Relaxed surfaces of HNd2Hg2Ba2 (I-4)

Miller indices refer to the conventional cell with roughly a = 5.6 Å, c = 27.4 Å. A slab's termination, or an adsorbate's site, needn't be the most stable one. Unless it was free, the lattice is the bulk crystal's, which may come from another functional.

A (001) slab (8 Ba, 4 H, 8 Hg and 8 Nd atoms, net moment 5.1 μB), relaxed in r2SCAN+rVV10 with the first 10 atoms held:
28
Lattice="5.6472 0 0 0 11.2943 0 0 0 29.4647" pbc="T T F"
Nd 1.43 1.438 13.496
Nd 4.217 4.209 13.496
Nd 1.43 7.085 13.496
Nd 4.217 9.857 13.496
H 2.824 2.824 14.732
H 2.824 8.471 14.732
Nd 4.209 1.43 15.968
Nd 1.438 4.217 15.968
Nd 4.209 7.078 15.968
Nd 1.438 9.864 15.968
H 4.231 1.413 8.873
Ba 1.41 1.421 9.656
Ba 4.228 4.09 9.716
Ba 1.416 7.073 9.727
Ba 4.225 10.027 9.713
Hg 1.389 4.26 11.884
Hg 4.26 7.025 11.903
Hg 1.387 9.926 11.891
Hg 4.263 1.379 12.098
Hg 1.375 1.387 17.367
Hg 4.267 4.251 17.581
Hg 1.379 7.034 17.562
Hg 4.269 9.917 17.574
Ba 1.424 4.091 19.748
Ba 4.229 7.07 19.738
Ba 4.239 1.418 19.809
Ba 1.426 10.027 19.751
H 1.419 1.413 20.592

A (101) slab (8 Ba, 4 H, 8 Hg and 8 Nd atoms, net moment 2.5 μB), relaxed in r2SCAN+rVV10 with the first 11 atoms held:
28
Lattice="5.6472 0 0 -2.8236 13.9533 0 0 0 26.1119" pbc="T T F"
Hg -1.38 9.805 11.195
Nd 1.43 11.32 11.462
H 2.824 5.548 11.737
Nd -1.438 13.739 11.969
Hg 4.216 1.281 12.33
Ba 1.468 3.507 12.682
Ba 4.162 7.044 13.43
Hg 1.38 9.241 13.922
Nd -1.43 10.738 14.277
Nd 1.438 13.16 14.771
Hg 1.431 0.723 15.032
Ba -1.397 8.536 7.66
Hg 1.416 10.52 8.447
Nd -1.409 11.95 8.921
Nd 4.205 0.336 9.408
Hg 1.363 1.832 9.604
Ba 4.107 4.177 9.791
H 2.789 12.833 10.419
Ba 1.489 7.583 10.653
Ba 4.226 2.969 15.709
H 2.811 11.665 15.823
H 1.332 3.748 16.524
Ba 1.391 6.432 16.612
Hg -1.445 8.708 16.644
Nd 1.39 10.23 16.838
Nd -1.434 12.6 17.333
Hg 4.203 0.073 17.78
Ba 1.357 2.147 18.542

A (116) slab (16 Ba, 8 H, 16 Hg and 16 Nd atoms, net moment 7.9 μB), relaxed in r2SCAN+rVV10 with the first 28 atoms held:
56
Lattice="7.9863 0 0 0 18.1722 0 0 0 26.0089" pbc="T T F"
Hg 2.033 2.092 10.922
Hg 5.954 2.08 10.936
Ba 4.085 5.103 10.903
Ba 7.894 5.086 10.921
Nd 2.028 14.614 11.285
Nd 5.958 14.607 11.293
Nd 3.998 17.765 11.441
Nd 7.981 17.806 11.393
Ba 1.984 9.19 11.725
Hg 7.977 12.162 11.749
Hg 4.002 12.114 11.804
Ba 6.002 9.069 11.863
H 5.99 6.454 12.104
H 3.993 15.54 12.104
Ba 0.092 2.47 13.905
Ba 3.901 2.454 13.924
Hg 1.96 17.619 13.939
Hg 6.026 17.631 13.925
Nd 1.965 11.975 14.295
Nd 6.021 11.981 14.288
Nd 0.005 15.132 14.443
Nd 3.988 15.174 14.396
Ba 5.977 6.557 14.727
Hg 0.009 9.482 14.806
Hg 3.984 9.53 14.752
Ba 2.009 6.436 14.866
H 1.997 3.821 15.106
H 0 12.908 15.106
Ba 0.097 7.604 7.715
Ba 3.903 7.701 7.808
Hg 5.957 4.754 8.172
Hg 2.032 4.731 8.271
Nd 6 17.097 8.35
Nd 4.007 2.105 8.448
Nd 1.991 17.122 8.365
Nd 7.974 2.153 8.491
Ba 5.989 11.913 8.642
Ba 1.986 11.733 8.656
Hg 3.969 14.692 8.841
H 1.94 9.024 8.942
Hg 0.022 14.711 8.911
H 7.98 18.081 9.041
H 5.958 1.775 16.214
Hg 2.013 15.072 16.829
Hg 5.967 15.058 16.825
Ba 4.046 18.005 16.965
Ba 7.913 18.003 16.962
Nd 5.932 9.521 17.244
Nd 2.054 9.481 17.259
Nd 7.984 12.671 17.336
Nd 3.984 12.628 17.36
Hg 4.064 6.82 17.479
Hg 7.925 6.868 17.477
Ba 1.995 4.01 17.699
Ba 5.997 3.881 17.943
H 3.987 10.446 18.183

A (001) slab (4 Ba, 2 H, 4 Hg and 4 Nd atoms, net moment 2.5 μB), relaxed in r2SCAN+rVV10 with the first 7 atoms held:
14
Lattice="5.6472 0 0 0 5.6472 0 0 0 27.657" pbc="T T F"
Hg 1.384 1.389 11.959
Hg 4.263 4.259 11.959
Nd 4.21 1.431 13.496
Nd 1.438 4.217 13.496
H 2.824 2.824 14.732
Nd 1.431 1.438 15.968
Nd 4.217 4.21 15.968
H 4.23 4.232 8.882
Ba 4.227 1.413 9.631
Ba 1.413 4.229 9.631
Hg 4.259 1.379 17.552
Hg 1.387 4.267 17.552
Ba 1.417 1.42 19.717
Ba 4.229 4.226 19.706

A (118) slab (16 Ba, 8 H, 16 Hg and 16 Nd atoms, net moment 7.1 μB), relaxed in r2SCAN+rVV10 with the first 28 atoms held:
56
Lattice="7.9863 0 0 3.9932 21.0202 0 0 0 24.8855" pbc="T T F"
H 5.99 11.807 10.496
Ba 9.97 14.57 10.512
Ba 6.002 14.43 10.631
Nd 5.958 19.993 10.858
Nd 10.014 20.001 10.851
Hg 4.002 17.453 11.008
Hg 7.977 17.508 10.961
Hg 1.96 4.611 11.311
Hg 6.026 4.624 11.3
Nd 3.988 2.125 11.415
Nd 7.991 2.077 11.456
Ba 3.901 7.589 11.726
Ba 8.078 7.607 11.71
H 3.993 20.8 11.794
H 1.997 8.773 13.092
Ba 5.977 11.535 13.108
Ba 9.995 11.396 13.227
Nd 6.021 16.966 13.447
Nd 9.951 16.959 13.454
Hg 7.995 14.418 13.603
Hg 3.984 14.473 13.556
Hg 2.033 1.59 13.895
Hg 5.954 1.576 13.907
Nd 3.988 20.111 14.01
Nd 7.991 20.063 14.051
Ba 4.085 4.573 14.306
Ba 7.894 4.554 14.322
H 7.986 17.766 14.39
Ba 10.05 17.558 7.941
Ba 5.92 17.464 8.007
Nd 2.011 1.819 8.312
Nd 5.969 1.802 8.32
Hg 4.012 20.363 8.423
Hg 7.968 20.346 8.491
H 3.946 15.591 8.559
Nd 7.993 4.981 8.848
Nd 3.99 5.009 8.88
Hg 1.975 7.633 8.948
Ba 4.097 10.556 9.026
Ba 7.883 10.614 8.996
H 3.993 2.708 9.121
Hg 6.009 7.608 9.059
H 6.004 6.61 13.929
Ba 2.005 8.581 15.693
Hg 4.091 11.342 15.87
Hg 7.898 11.4 15.874
Ba 6.003 8.352 15.954
Nd 10.036 14.019 16.027
Nd 5.932 14.067 16.01
Hg 5.959 19.593 16.379
Hg 10.009 19.597 16.399
Nd 3.982 17.113 16.592
Nd 7.993 17.174 16.56
Ba 7.98 1.365 16.935
Ba 3.987 1.336 16.95
H 3.984 14.828 17.066

A (114) slab (12 Ba, 6 H, 12 Hg and 12 Nd atoms, net moment 3.6 μB), relaxed in r2SCAN+rVV10 with the first 17 atoms held:
42
Lattice="7.9863 0 0 3.9932 15.8273 0 0 0 25.8496" pbc="T T F"
H 3.993 7.768 11.055
Hg 7.977 4.384 11.348
Hg 4.002 4.347 11.41
Ba 1.984 1.461 11.887
Ba 3.901 13.107 11.877
Ba 8.078 13.12 11.855
Ba 6.002 1.368 12.046
Hg 6.026 10.167 12.446
Hg 9.947 10.158 12.462
H 9.983 14.674 12.778
Nd 3.988 7.843 13.375
Nd 7.991 7.812 13.429
Nd 1.965 4.683 13.883
Nd 6.021 4.688 13.874
H 7.986 5.753 14.502
Hg 3.984 2.369 14.795
Hg 7.995 2.333 14.858
Hg 3.962 6.808 8.165
Hg 8.025 6.903 8.294
Ba 7.887 15.125 8.303
Ba 4.068 15.181 8.328
Ba 6.003 3.745 8.433
Ba 2.009 3.468 8.499
H 2.011 0.896 9.19
Hg 9.996 12.325 9.226
Hg 5.963 12.331 9.326
Nd 7.994 9.822 9.943
Nd 3.98 9.792 9.963
Nd 2.04 6.673 10.584
Nd 5.959 6.714 10.578
Ba 9.961 15.286 15.258
Ba 7.916 11.046 15.535
Ba 4.053 11.047 15.552
Hg 5.974 8.186 15.763
Hg 9.996 8.205 15.783
Ba 5.969 15.149 15.785
H 5.986 12.569 16.401
Nd 7.984 5.986 16.734
Nd 3.997 5.964 16.754
Nd 2.033 3.008 17.135
Nd 5.953 2.98 17.131
H 4.005 3.967 17.998
